Relaxed structures: Pnma NiSi(111) on F-43m InAs(100)

3 cells of NiSi(111) on 6 of InAs(100), with [1-10] along [001]; the film is strained by +0.8% and −3.2% in the plane and +1.0% along its normal. The learned potential PET-MAD placed the film on the substrate, for up to three pairs of terminations. DFT then relaxed up to 6 Å on each side of the interface, with the rest of the substrate held and the rest of the film rigid, and the same atoms of each slab alone.

The interface (48 As, 48 In, 60 Ni and 60 Si atoms), relaxed in r2SCAN+rVV10:
216
Lattice="4.3047 4.3047 0 -12.914 12.914 0 0 0 48" pbc="T T F"
In -4.298 4.301 6.514
In -8.603 8.605 6.514
In -12.908 12.91 6.514
As -1.806 4.308 6.639
As 1.816 4.307 6.639
As -6.111 8.613 6.639
As -2.489 8.612 6.639
As -10.415 12.917 6.639
As -6.794 12.917 6.639
In -2.152 2.154 8.238
In 2.153 2.156 8.24
In -6.457 6.458 8.238
In -2.151 6.461 8.24
In -10.761 10.763 8.238
In -6.456 10.765 8.24
As 0 2.145 9.774
As -4.305 6.45 9.774
As 0 6.464 9.776
As -8.61 10.755 9.774
As -4.304 10.768 9.776
As -8.609 15.073 9.776
In 0 0 11.284
In -4.305 4.305 11.284
In 0 4.305 11.284
In -8.609 8.609 11.284
In -4.305 8.609 11.284
In -8.609 12.914 11.284
As -2.152 4.305 12.806
As 2.152 4.305 12.806
As -6.457 8.609 12.806
As -2.152 8.609 12.806
As -10.762 12.914 12.806
As -6.457 12.914 12.806
In -2.152 2.152 14.328
In 2.152 2.152 14.328
In -6.457 6.457 14.328
In -2.152 6.457 14.328
In -10.762 10.762 14.328
In -6.457 10.762 14.328
As 0 2.152 15.85
As -4.305 6.457 15.85
As 0 6.457 15.85
As -8.609 10.762 15.85
As -4.305 10.762 15.85
As -8.609 15.066 15.85
In 0 0 17.372
In -4.305 4.305 17.372
In 0 4.305 17.372
In -8.609 8.609 17.372
In -4.305 8.609 17.372
In -8.609 12.914 17.372
As -2.152 4.305 18.894
As 2.152 4.305 18.894
As -6.457 8.609 18.894
As -2.152 8.609 18.894
As -10.762 12.914 18.894
As -6.457 12.914 18.894
In -2.152 2.152 20.416
In 2.152 2.152 20.416
In -6.457 6.457 20.416
In -2.152 6.457 20.416
In -10.762 10.762 20.416
In -6.457 10.762 20.416
As 0 2.152 21.938
As -4.305 6.457 21.938
As 0 6.457 21.938
As -8.609 10.762 21.938
As -4.305 10.762 21.938
As -8.609 15.066 21.938
In 0 0 23.46
In -4.305 4.305 23.46
In 0 4.305 23.46
In -8.609 8.609 23.46
In -4.305 8.609 23.46
In -8.609 12.914 23.46
As 2.135 4.303 24.945
As -6.466 8.47 24.896
As -6.506 12.825 24.937
As -10.721 12.939 24.947
As -2.118 4.404 25.016
As -2.141 8.714 25.157
In -2.076 2.168 26.428
In -6.611 10.596 26.373
In -10.719 10.725 26.36
In -10.62 15.101 26.501
In -1.98 6.551 26.7
In -6.542 6.595 26.8
As 0.113 1.354 27.697
As -8.738 10.132 27.935
As -4.662 11.177 28.054
As -8.472 15.146 28.06
As 0.316 6.417 28.279
As -3.59 5.48 28.54
In -0.203 3.857 28.574
In -5.029 8.22 28.645
In -8.486 12.599 28.688
Ni -5.482 13.007 29.647
Ni 0.141 1.569 29.949
Ni -2.889 7.195 29.915
Ni -7.835 16.246 30.07
Ni -2.022 4.763 30.183
Ni -4.936 10.497 30.192
Si 0.563 7.689 30.552
Si -9.441 14.819 30.741
Si -6.607 9.067 30.776
Ni 0.475 5.39 30.919
Si -6.346 14.771 30.938
Si 2.701 5.084 31.039
Si -7.233 12.324 31.049
Si -4.59 6.503 31.127
Ni -6.771 6.805 31.07
Si -3.501 9.034 31.115
Ni -9.538 12.534 31.071
Si -0.612 3.299 31.216
Ni 1.621 3.032 31.395
Ni -1.304 8.722 31.361
Ni -8.439 10.222 31.385
Si -1.501 6.451 31.567
Si -4.424 12.234 31.552
Si -11.53 13.591 31.552
Ni -3.338 5.019 32.325
Ni -6.161 10.769 32.332
Ni -9.019 16.512 32.319
Ni -2.362 2.593 32.458
Ni -8.014 14.08 32.469
Ni -5.206 8.327 32.554
Si 0.227 5.438 33.217
Si -2.686 11.193 33.283
Si -9.822 12.641 33.284
Ni -0.037 3.167 33.501
Ni -2.908 8.905 33.5
Ni -10.07 10.359 33.471
Si 2.183 2.875 33.633
Si -0.708 8.598 33.637
Si -7.862 10.044 33.635
Si 3.158 5.36 33.67
Si -3.999 6.784 33.701
Si -6.881 12.537 33.685
Ni -1.785 6.489 33.848
Ni -4.668 12.261 33.867
Ni -11.834 13.691 33.856
Si -2.008 4.206 34.064
Si -4.872 9.964 34.092
Si -7.729 15.702 34.066
Ni 0.546 7.077 34.785
Ni -6.632 8.518 34.816
Ni -9.485 14.267 34.799
Ni 1.489 4.625 35.063
Ni -5.687 6.059 35.066
Ni -8.556 11.796 35.068
Si -0.271 3.196 35.784
Si -3.141 8.935 35.784
Si -10.316 10.37 35.784
Ni -0.497 0.914 36.006
Ni -3.367 6.654 36.006
Ni -6.237 12.393 36.006
Si 2.723 3.085 36.219
Si -4.452 4.52 36.219
Si -1.161 6.388 36.158
Si -7.321 10.259 36.219
Si -4.031 12.128 36.158
Si -11.206 13.563 36.158
Ni -2.248 4.251 36.371
Ni -5.118 9.99 36.371
Ni -7.988 15.73 36.371
Si 1.832 6.274 36.591
Si -5.342 7.709 36.591
Si -8.212 13.449 36.591
Ni 0.078 4.851 37.308
Ni -2.792 10.59 37.308
Ni -9.967 12.025 37.308
Ni 1.022 2.377 37.563
Ni -1.848 8.117 37.563
Ni -9.022 9.552 37.563
Si -0.71 0.916 38.299
Si -3.579 6.655 38.299
Si -6.449 12.395 38.299
Ni -3.8 4.387 38.467
Ni -6.67 10.126 38.467
Ni -9.54 15.866 38.467
Si -1.586 4.092 38.673
Si -4.455 9.832 38.673
Si -7.325 15.571 38.673
Si -0.637 6.601 38.775
Si -7.811 8.036 38.775
Si -10.681 13.775 38.775
Ni 1.595 6.291 38.867
Ni -5.579 7.726 38.867
Ni -8.449 13.465 38.867
Si 1.392 4.001 39.1
Si -1.478 9.741 39.1
Si -8.652 11.176 39.1
Ni -0.378 2.532 39.822
Ni -3.248 8.271 39.822
Ni -6.117 14.011 39.822
Ni -2.326 5.796 40.129
Ni -5.196 11.535 40.129
Ni -12.37 12.97 40.129
Si -3.952 4.312 40.827
Si -6.822 10.051 40.827
Si -9.691 15.791 40.827
Ni -0.029 6.332 41.006
Ni -7.203 7.767 41.006
Ni -10.073 13.506 41.006
Si 2.185 6.237 41.24
Si -4.989 7.672 41.24
Si -7.859 13.412 41.24
Ni 1.218 4.094 41.315
Si -1.099 4.227 41.296
Ni -1.652 9.834 41.315
Si -3.968 9.966 41.296
Ni -8.826 11.268 41.315
Si -11.143 11.401 41.296
Si 1.057 1.853 41.539
Si -1.813 7.592 41.539
Si -8.988 9.027 41.539

The strained slab of Pnma NiSi(111) alone (60 Ni and 60 Si atoms), relaxed in r2SCAN+rVV10:
120
Lattice="4.3047 4.3047 0 -12.914 12.914 0 0 0 25.6" pbc="T T F"
Ni -1.933 2.441 7.037
Ni -4.802 8.18 7.036
Ni -7.672 13.919 7.037
Ni 3.039 4.318 7.359
Ni -4.137 5.754 7.361
Ni -7.007 11.493 7.361
Si 1.359 2.889 7.727
Si -1.512 8.629 7.728
Si -8.685 10.063 7.728
Si -2.696 4.251 8.073
Si 0.57 6.077 8.068
Ni -1.655 6.336 8.144
Si -6.603 7.512 8.069
Si -5.567 9.989 8.072
Ni -4.524 12.075 8.144
Si -9.472 13.251 8.069
Ni -11.697 13.509 8.143
Si -8.435 15.729 8.074
Ni -0.486 4.049 8.447
Ni -3.356 9.79 8.448
Ni -10.53 11.224 8.449
Si -0.678 1.742 8.674
Si -3.552 7.484 8.677
Si -6.42 13.223 8.677
Ni 1.778 4.598 9.405
Ni -5.397 6.032 9.406
Ni -8.267 11.771 9.406
Ni -0.099 7.903 9.537
Ni -7.273 9.337 9.537
Ni -10.143 15.077 9.538
Si -1.859 6.469 10.354
Si -4.729 12.207 10.354
Si -11.903 13.642 10.354
Ni -2.127 4.189 10.535
Ni -4.997 9.928 10.536
Ni -7.866 15.667 10.536
Si 0.087 3.88 10.692
Si 1.079 6.369 10.733
Si -6.096 7.803 10.733
Si -2.784 9.619 10.693
Si -9.958 11.054 10.693
Si -8.965 13.543 10.734
Ni -1.008 1.781 10.933
Ni -3.879 7.52 10.935
Ni -6.749 13.259 10.935
Si 3.084 3.785 11.135
Si -4.091 5.22 11.135
Si -6.961 10.958 11.135
Ni 1.331 2.362 11.873
Ni -1.539 8.102 11.874
Ni -8.713 9.536 11.874
Ni -0.592 5.635 12.133
Ni -3.462 11.374 12.133
Ni -10.636 12.809 12.133
Si -2.354 4.21 12.848
Si -5.224 9.95 12.848
Si -8.094 15.689 12.848
Ni 1.725 6.233 13.07
Ni -5.449 7.668 13.07
Ni -8.319 13.408 13.07
Si -0.374 1.663 13.222
Si -3.244 7.402 13.222
Si -6.114 13.142 13.222
Si 0.64 4.099 13.282
Si -2.229 9.839 13.282
Si -9.404 11.273 13.282
Ni 2.844 3.83 13.435
Ni -4.331 5.265 13.435
Ni -7.201 11.005 13.435
Si -0.251 7.288 13.655
Si -7.425 8.723 13.655
Si -10.295 14.463 13.655
Ni -2.005 5.865 14.372
Ni -4.875 11.604 14.372
Ni -12.049 13.039 14.372
Ni -1.061 3.391 14.627
Ni -3.931 9.131 14.627
Ni -6.8 14.87 14.627
Si 1.512 6.235 15.363
Si -5.662 7.67 15.363
Si -8.532 13.409 15.363
Ni 1.291 3.966 15.531
Ni -1.578 9.706 15.531
Ni -8.753 11.14 15.531
Si 3.506 3.672 15.737
Si -3.668 5.106 15.737
Si -6.538 10.846 15.737
Si 0.151 1.875 15.839
Si -2.719 7.615 15.839
Si -5.589 13.354 15.839
Ni -0.487 7.305 15.93
Ni -7.662 8.74 15.93
Ni -10.532 14.48 15.93
Si -0.691 5.016 16.163
Si -3.56 10.755 16.163
Si -10.735 12.19 16.163
Ni -2.461 3.546 16.886
Ni -5.33 9.286 16.886
Ni -8.2 15.025 16.886
Ni 2.766 5.375 17.193
Ni -4.409 6.81 17.193
Ni -7.279 12.549 17.193
Si 1.14 3.891 17.891
Si -1.73 9.631 17.891
Si -8.904 11.066 17.891
Ni 0.759 1.606 18.069
Ni -2.111 7.346 18.069
Ni -4.981 13.085 18.069
Si 0.102 7.251 18.304
Si -7.072 8.686 18.304
Si -9.942 14.426 18.304
Ni -0.865 5.108 18.379
Si -3.181 5.241 18.36
Ni -3.735 10.848 18.379
Si -6.051 10.981 18.36
Ni -10.909 12.283 18.379
Si -8.921 16.72 18.36
Si -1.026 2.867 18.602
Si -3.896 8.607 18.602
Si -6.766 14.346 18.602

The interface (48 As, 48 In, 60 Ni and 60 Si atoms), relaxed in r2SCAN+rVV10:
216
Lattice="4.3047 4.3047 0 -12.914 12.914 0 0 0 50.4" pbc="T T F"
As 2.148 4.309 6.897
As -2.156 8.614 6.897
As -6.461 12.918 6.897
In 2.151 2.656 8.813
In 2.152 5.948 8.827
In -2.154 6.961 8.813
In -2.152 10.253 8.827
In -6.458 11.265 8.813
In -6.457 14.557 8.827
As 0.004 2.158 10.267
As -4.301 6.463 10.267
As -0.005 6.462 10.266
As -8.605 10.767 10.267
As -4.31 10.766 10.266
As -8.615 15.071 10.266
In -4.281 4.311 11.814
In -0.024 4.31 11.814
In -8.585 8.616 11.814
In -4.329 8.615 11.814
In -12.89 12.92 11.814
In -8.634 12.92 11.814
As -2.152 4.305 13.326
As 2.152 4.305 13.326
As -6.457 8.609 13.326
As -2.152 8.609 13.326
As -10.762 12.914 13.326
As -6.457 12.914 13.326
In -2.152 2.152 14.848
In 2.152 2.152 14.848
In -6.457 6.457 14.848
In -2.152 6.457 14.848
In -10.762 10.762 14.848
In -6.457 10.762 14.848
As 0 2.152 16.37
As -4.305 6.457 16.37
As 0 6.457 16.37
As -8.609 10.762 16.37
As -4.305 10.762 16.37
As -8.609 15.066 16.37
In 0 0 17.892
In -4.305 4.305 17.892
In 0 4.305 17.892
In -8.609 8.609 17.892
In -4.305 8.609 17.892
In -8.609 12.914 17.892
As -2.152 4.305 19.414
As 2.152 4.305 19.414
As -6.457 8.609 19.414
As -2.152 8.609 19.414
As -10.762 12.914 19.414
As -6.457 12.914 19.414
In -2.152 2.152 20.936
In 2.152 2.152 20.936
In -6.457 6.457 20.936
In -2.152 6.457 20.936
In -10.762 10.762 20.936
In -6.457 10.762 20.936
As 0 2.152 22.458
As -4.305 6.457 22.458
As 0 6.457 22.458
As -8.609 10.762 22.458
As -4.305 10.762 22.458
As -8.609 15.066 22.458
In 0 0 23.98
In -4.305 4.305 23.98
In 0 4.305 23.98
In -8.609 8.609 23.98
In -4.305 8.609 23.98
In -8.609 12.914 23.98
As -2.152 4.305 25.502
As 2.152 4.305 25.502
As -6.457 8.609 25.502
As -2.152 8.609 25.502
As -10.762 12.914 25.502
As -6.457 12.914 25.502
In -6.471 6.503 27.006
In -6.494 10.726 27.039
In -10.741 15.043 27.019
In -6.55 15.082 27.028
In -2.119 2.204 27.064
In -2.097 6.415 27.062
As -4.316 6.537 28.498
As -8.712 10.507 28.499
As 0.074 2.301 28.593
As -4.322 10.815 28.557
As -8.658 15.002 28.62
As 0.076 6.467 28.66
In 4.138 4.406 30.014
In -3.54 8.677 29.989
In -0.563 8.721 29.979
In -8.309 12.625 29.96
In 0.83 4.355 30.205
In -4.833 12.742 30.343
As -6.388 9.507 30.759
As -1.994 5.008 31.016
As -10.777 12.154 31.146
Ni -1.971 2.74 31.782
Ni -7.711 14.257 31.817
Ni -4.989 8.239 32.043
Ni -6.837 11.598 31.956
Ni 2.67 4.558 32.054
Ni -3.934 5.753 32.124
Si -1.425 8.717 32.617
Si 1.384 2.889 32.749
Si -8.567 10.22 32.718
Ni -11.763 13.554 32.923
Si 0.69 6.099 32.965
Ni -1.552 6.389 32.963
Ni -4.601 12.241 32.994
Si -9.452 13.415 32.973
Si -8.709 15.896 33.049
Si -6.761 7.576 33.069
Si -5.622 10.12 33.152
Si -2.713 4.286 33.271
Ni -3.377 9.786 33.313
Ni -10.583 11.283 33.333
Ni -0.476 4.079 33.374
Si -0.791 1.783 33.489
Si -3.504 7.499 33.53
Si -6.555 13.297 33.498
Ni -5.384 6.12 34.176
Ni -8.264 11.859 34.244
Ni 1.754 4.597 34.35
Ni -0.14 7.889 34.483
Ni -7.363 9.345 34.549
Ni -10.228 15.059 34.561
Si -1.898 6.443 35.235
Si -11.982 13.623 35.202
Si -4.812 12.212 35.252
Ni -7.897 15.664 35.438
Ni -2.15 4.163 35.508
Ni -5.009 9.918 35.466
Si 0.058 3.87 35.632
Si -2.768 9.627 35.554
Si -9.973 11.064 35.571
Si 1.039 6.35 35.68
Si -6.104 7.807 35.672
Si -8.994 13.544 35.681
Ni -1.037 1.771 35.818
Ni -3.889 7.519 35.82
Ni -6.789 13.272 35.831
Si -4.156 5.241 36.03
Si 3.054 3.79 36.075
Si -7.003 10.987 36.052
Ni 1.285 2.333 36.785
Ni -1.57 8.093 36.769
Ni -8.761 9.539 36.781
Ni -3.491 11.365 37.027
Ni -10.683 12.792 37.026
Ni -0.64 5.626 37.057
Si -2.395 4.195 37.761
Si -5.264 9.934 37.761
Si -8.134 15.674 37.761
Ni 1.684 6.218 37.982
Ni -5.49 7.653 37.982
Ni -8.36 13.392 37.982
Si -0.415 1.647 38.134
Si -3.285 7.387 38.134
Si -6.155 13.127 38.134
Si 0.599 4.084 38.195
Si -2.27 9.823 38.195
Si -9.445 11.258 38.195
Ni 2.803 3.815 38.347
Ni -4.372 5.25 38.347
Ni -7.242 10.989 38.347
Si -0.291 7.273 38.567
Si -7.466 8.708 38.567
Si -10.336 14.447 38.567
Ni -2.046 5.849 39.284
Ni -4.916 11.589 39.284
Ni -12.09 13.024 39.284
Ni -1.102 3.376 39.539
Ni -3.971 9.116 39.539
Ni -6.841 14.855 39.539
Si 1.472 6.219 40.275
Si -5.703 7.654 40.275
Si -8.573 13.394 40.275
Ni 1.251 3.951 40.443
Ni -1.619 9.69 40.443
Ni -8.794 11.125 40.443
Si 3.465 3.656 40.649
Si -3.709 5.091 40.649
Si -6.579 10.831 40.649
Si 0.11 1.86 40.752
Ni -0.528 7.29 40.843
Si -2.76 7.599 40.752
Ni -7.703 8.725 40.843
Si -5.63 13.339 40.752
Ni -10.572 14.464 40.843
Si -0.731 5 41.076
Si -3.601 10.74 41.076
Si -10.776 12.175 41.076
Ni -2.501 3.531 41.798
Ni -5.371 9.27 41.798
Ni -8.241 15.01 41.798
Ni 2.725 5.359 42.105
Ni -4.45 6.794 42.105
Ni -7.319 12.534 42.105
Si 1.099 3.876 42.803
Si -1.771 9.615 42.803
Si -8.945 11.05 42.803
Ni 0.718 1.591 42.982
Ni -2.152 7.331 42.982
Ni -5.022 13.07 42.982
Si 0.062 7.236 43.216
Si -7.113 8.671 43.216
Si -9.983 14.411 43.216
Ni -0.906 5.093 43.291
Si -3.222 5.226 43.273
Ni -3.776 10.832 43.291
Si -6.092 10.965 43.273
Ni -10.95 12.267 43.291
Si -8.962 16.705 43.273
Si -1.067 2.852 43.515
Si -3.937 8.591 43.515
Si -6.806 14.331 43.515

The interface (48 As, 48 In, 60 Ni and 60 Si atoms), relaxed in r2SCAN+rVV10:
216
Lattice="4.3047 4.3047 0 -12.914 12.914 0 0 0 50.4" pbc="T T F"
As 2.148 4.309 6.816
As -2.156 8.614 6.816
As -6.461 12.918 6.816
In 2.151 2.656 8.732
In 2.152 5.948 8.746
In -2.154 6.961 8.732
In -2.152 10.253 8.746
In -6.458 11.265 8.732
In -6.457 14.557 8.746
As 0.004 2.158 10.186
As -4.301 6.463 10.186
As -0.005 6.462 10.185
As -8.605 10.767 10.186
As -4.31 10.766 10.185
As -8.615 15.071 10.185
In -4.281 4.311 11.733
In -0.024 4.31 11.733
In -8.585 8.616 11.733
In -4.329 8.615 11.733
In -12.89 12.92 11.733
In -8.634 12.92 11.733
As -2.152 4.305 13.245
As 2.152 4.305 13.245
As -6.457 8.609 13.245
As -2.152 8.609 13.245
As -10.762 12.914 13.245
As -6.457 12.914 13.245
In -2.152 2.152 14.767
In 2.152 2.152 14.767
In -6.457 6.457 14.767
In -2.152 6.457 14.767
In -10.762 10.762 14.767
In -6.457 10.762 14.767
As 0 2.152 16.289
As -4.305 6.457 16.289
As 0 6.457 16.289
As -8.609 10.762 16.289
As -4.305 10.762 16.289
As -8.609 15.066 16.289
In 0 0 17.811
In -4.305 4.305 17.811
In 0 4.305 17.811
In -8.609 8.609 17.811
In -4.305 8.609 17.811
In -8.609 12.914 17.811
As -2.152 4.305 19.333
As 2.152 4.305 19.333
As -6.457 8.609 19.333
As -2.152 8.609 19.333
As -10.762 12.914 19.333
As -6.457 12.914 19.333
In -2.152 2.152 20.855
In 2.152 2.152 20.855
In -6.457 6.457 20.855
In -2.152 6.457 20.855
In -10.762 10.762 20.855
In -6.457 10.762 20.855
As 0 2.152 22.377
As -4.305 6.457 22.377
As 0 6.457 22.377
As -8.609 10.762 22.377
As -4.305 10.762 22.377
As -8.609 15.066 22.377
In 0 0 23.899
In -4.305 4.305 23.899
In 0 4.305 23.899
In -8.609 8.609 23.899
In -4.305 8.609 23.899
In -8.609 12.914 23.899
As -2.152 4.305 25.421
As 2.152 4.305 25.421
As -6.457 8.609 25.421
As -2.152 8.609 25.421
As -10.762 12.914 25.421
As -6.457 12.914 25.421
In -6.444 10.755 26.943
In -2.176 10.783 26.862
In -10.757 15.04 26.927
In -2.166 2.203 26.972
In -2.087 6.404 26.99
In -6.512 15.076 26.954
As -4.385 6.282 28.347
As -8.617 10.814 28.435
As 0.041 2.307 28.457
As -4.246 10.697 28.463
As -8.651 14.959 28.514
As 0.051 6.488 28.592
In 3.866 4.38 29.738
In -3.913 8.39 29.831
In -4.365 12.898 29.872
In 0.672 4.339 30.123
In -0.755 8.628 30.112
In -8.428 12.84 30.22
As -2.276 5.067 30.814
As -11.217 12.249 31.31
As -5.989 9.338 31.364
Ni -2.478 7.378 31.718
Ni -8.202 10.285 31.793
Ni 2.596 4.59 31.897
Si -4.028 5.867 32.409
Si -5.418 12.908 32.355
Si 1.539 2.746 32.456
Ni -1.909 9.71 32.627
Ni -7.7 12.736 32.644
Ni -0.735 2.687 32.701
Si -0.831 5.013 32.829
Si 1.309 6.116 32.765
Si -6.662 7.578 32.818
Si -8.054 14.902 32.768
Si -3.905 8.629 32.945
Si 0.264 0.638 33.025
Ni -2.881 3.963 33.047
Ni -4.437 10.847 32.996
Si -9.608 11.506 32.986
Ni -10.277 13.743 33.008
Si -0.793 7.742 33.239
Si -6.674 10.813 33.304
Ni -9.603 16.099 33.905
Ni -8.144 8.937 33.999
Ni -2.368 6.167 34.055
Ni 0.917 4.229 34.165
Ni -6.303 14.195 34.211
Ni -4.862 7.015 34.257
Si -0.534 2.459 34.929
Si -1.97 9.538 34.917
Si -7.751 12.465 34.956
Ni 1.496 6.538 35.164
Ni -4.281 9.342 35.176
Ni -10.043 12.203 35.183
Si -3.111 4.441 35.325
Si -4.559 11.544 35.295
Si -10.312 14.432 35.284
Si -7.863 15.434 35.345
Si -0.6 5.391 35.422
Si -6.402 8.245 35.364
Ni -12.397 13.356 35.434
Ni -6.672 10.459 35.544
Ni -0.911 7.6 35.58
Si 2.551 4.521 35.729
Si -3.214 7.399 35.803
Si -8.96 10.239 35.77
Ni 1.087 2.76 36.471
Ni -4.662 5.629 36.482
Ni -6.088 12.793 36.464
Ni -1.386 3.697 36.75
Ni -2.818 10.866 36.727
Ni -8.565 13.748 36.73
Si 1.491 6.244 37.466
Si -4.249 9.113 37.466
Si -9.988 11.983 37.466
Ni -0.791 6.018 37.688
Ni -6.53 8.888 37.688
Ni -7.965 16.062 37.688
Si 0.379 1.049 37.839
Si -1.056 8.223 37.839
Si -6.796 11.093 37.839
Si -2.925 4.933 37.9
Si -4.359 12.108 37.9
Si -10.099 14.977 37.9
Ni 2.546 4.267 38.053
Ni -3.194 7.136 38.053
Ni -8.933 10.006 38.053
Si 0.265 4.042 38.273
Si -5.475 6.912 38.273
Si -6.91 14.086 38.273
Ni -1.161 2.298 38.971
Ni -2.596 9.472 38.971
Ni -8.336 12.342 38.971
Ni 0.678 7.54 39.244
Ni -5.061 10.41 39.244
Ni -10.801 13.28 39.244
Si -0.763 5.795 39.975
Si -6.502 8.664 39.975
Si -7.937 15.839 39.975
Ni 2.69 2.703 40.176
Ni -3.049 5.573 40.176
Ni -4.484 12.747 40.176
Si 2.407 4.924 40.346
Si -3.333 7.793 40.346
Si -9.072 10.663 40.346
Si 0.59 1.608 40.401
Si -0.845 8.783 40.401
Si -6.584 11.652 40.401
Ni 0.293 3.821 40.575
Ni -5.447 6.691 40.575
Ni -6.882 13.865 40.575
Si -1.994 3.586 40.765
Si -3.429 10.76 40.765
Si -9.169 13.63 40.765
Ni 0.881 6.143 41.506
Ni -4.858 9.012 41.506
Ni -10.598 11.882 41.506
Ni 4.163 4.245 41.71
Ni -1.576 7.115 41.71
Ni -7.316 9.985 41.71
Si -3.001 5.395 42.538
Si -4.436 12.569 42.538
Si -10.176 15.439 42.538
Ni 0.469 2.174 42.659
Ni -0.966 9.348 42.659
Ni -6.705 12.218 42.659
Si 2.658 5.458 42.946
Si -3.081 8.327 42.946
Si -8.821 11.197 42.946
Ni -1.772 3.424 42.971
Ni -3.207 10.598 42.971
Ni -8.946 13.468 42.971
Si 0.507 4.338 43.053
Si -5.233 7.207 43.053
Si -6.668 14.382 43.053
Si 0.248 7.543 43.297
Si -5.491 10.413 43.297
Si -11.231 13.283 43.297
Ni -1.045 5.759 43.62
Ni -6.784 8.629 43.62
Ni -8.219 15.803 43.62

The strained slab of Pnma NiSi(111) alone (60 Ni and 60 Si atoms), relaxed in r2SCAN+rVV10:
120
Lattice="4.3047 4.3047 0 -12.914 12.914 0 0 0 25.6" pbc="T T F"
Ni 2.766 4.567 7.01
Ni -2.974 7.437 7.011
Ni -8.713 10.307 7.01
Si 1.469 2.784 7.312
Si -4.271 5.653 7.313
Si -5.706 12.829 7.312
Si 1.261 6.018 7.634
Si -4.479 8.889 7.634
Si -10.218 11.758 7.634
Ni -0.814 2.621 7.718
Si -0.926 4.882 7.704
Si -6.665 7.752 7.704
Ni -2.249 9.796 7.717
Ni -7.989 12.665 7.718
Si -8.1 14.927 7.704
Ni -3.042 3.876 8.002
Ni -4.477 11.051 8.002
Ni -10.217 13.921 8.002
Si 0.424 0.658 8.086
Si -1.011 7.833 8.086
Si -6.75 10.703 8.086
Ni -2.419 6.104 8.938
Ni -8.159 8.974 8.939
Ni -9.594 16.148 8.939
Ni 0.863 4.202 9.135
Ni -4.877 7.072 9.134
Ni -6.312 14.246 9.135
Si -0.555 2.438 9.904
Si -1.99 9.612 9.903
Si -7.729 12.482 9.904
Ni 1.467 6.512 10.093
Ni -4.273 9.382 10.093
Ni -10.012 12.251 10.093
Si -3.143 4.422 10.249
Si -4.578 11.597 10.249
Si -10.318 14.466 10.249
Si -0.661 5.409 10.311
Si -6.401 8.279 10.311
Si -7.836 15.453 10.311
Ni -0.934 7.627 10.462
Ni -6.674 10.497 10.462
Ni -12.413 13.367 10.462
Si 2.511 4.539 10.689
Si -3.229 7.409 10.689
Si -8.968 10.279 10.689
Ni 1.072 2.781 11.433
Ni -4.667 5.651 11.433
Ni -6.102 12.825 11.433
Ni -1.389 3.727 11.689
Ni -2.824 10.901 11.689
Ni -8.563 13.771 11.689
Si 1.492 6.267 12.404
Si -4.247 9.136 12.404
Si -9.987 12.006 12.404
Ni -0.789 6.041 12.626
Ni -6.529 8.911 12.626
Ni -7.964 16.085 12.626
Si 0.38 1.072 12.777
Si -2.923 4.956 12.838
Si -1.055 8.246 12.777
Si -6.794 11.116 12.777
Si -4.358 12.131 12.838
Si -10.098 15 12.838
Ni 2.547 4.29 12.991
Ni -3.192 7.159 12.991
Ni -8.932 10.029 12.991
Si 0.266 4.065 13.211
Si -5.474 6.935 13.211
Si -6.909 14.11 13.211
Ni -1.16 2.321 13.909
Ni -2.595 9.495 13.909
Ni -8.334 12.365 13.909
Ni 0.68 7.563 14.182
Ni -5.06 10.433 14.182
Ni -10.799 13.303 14.182
Si -0.761 5.817 14.913
Si -6.501 8.687 14.913
Si -7.936 15.862 14.913
Ni 2.692 2.726 15.115
Ni -3.048 5.596 15.115
Ni -4.483 12.77 15.115
Si 0.591 1.631 15.339
Si 2.408 4.947 15.284
Si -3.331 7.816 15.284
Si -0.844 8.806 15.339
Si -9.071 10.686 15.284
Si -6.583 11.675 15.339
Ni 0.294 3.844 15.513
Ni -5.445 6.714 15.513
Ni -6.88 13.888 15.513
Si -1.993 3.609 15.703
Si -3.428 10.783 15.703
Si -9.168 13.653 15.703
Ni 0.883 6.165 16.444
Ni -4.857 9.035 16.444
Ni -10.596 11.905 16.444
Ni 4.165 4.268 16.648
Ni -1.575 7.138 16.648
Ni -7.315 10.008 16.648
Si -3 5.418 17.476
Si -4.435 12.592 17.476
Si -10.174 15.462 17.476
Ni 0.47 2.197 17.598
Ni -0.964 9.371 17.598
Ni -6.704 12.241 17.598
Ni -1.77 3.447 17.909
Si 2.66 5.481 17.884
Si -3.08 8.35 17.884
Ni -3.205 10.621 17.909
Si -8.819 11.22 17.884
Ni -8.945 13.491 17.909
Si 0.508 4.361 17.991
Si -5.231 7.23 17.991
Si -6.666 14.405 17.991
Si 0.25 7.566 18.235
Si -5.49 10.436 18.235
Si -11.229 13.306 18.235
Ni -1.043 5.782 18.558
Ni -6.783 8.652 18.558
Ni -8.218 15.826 18.558
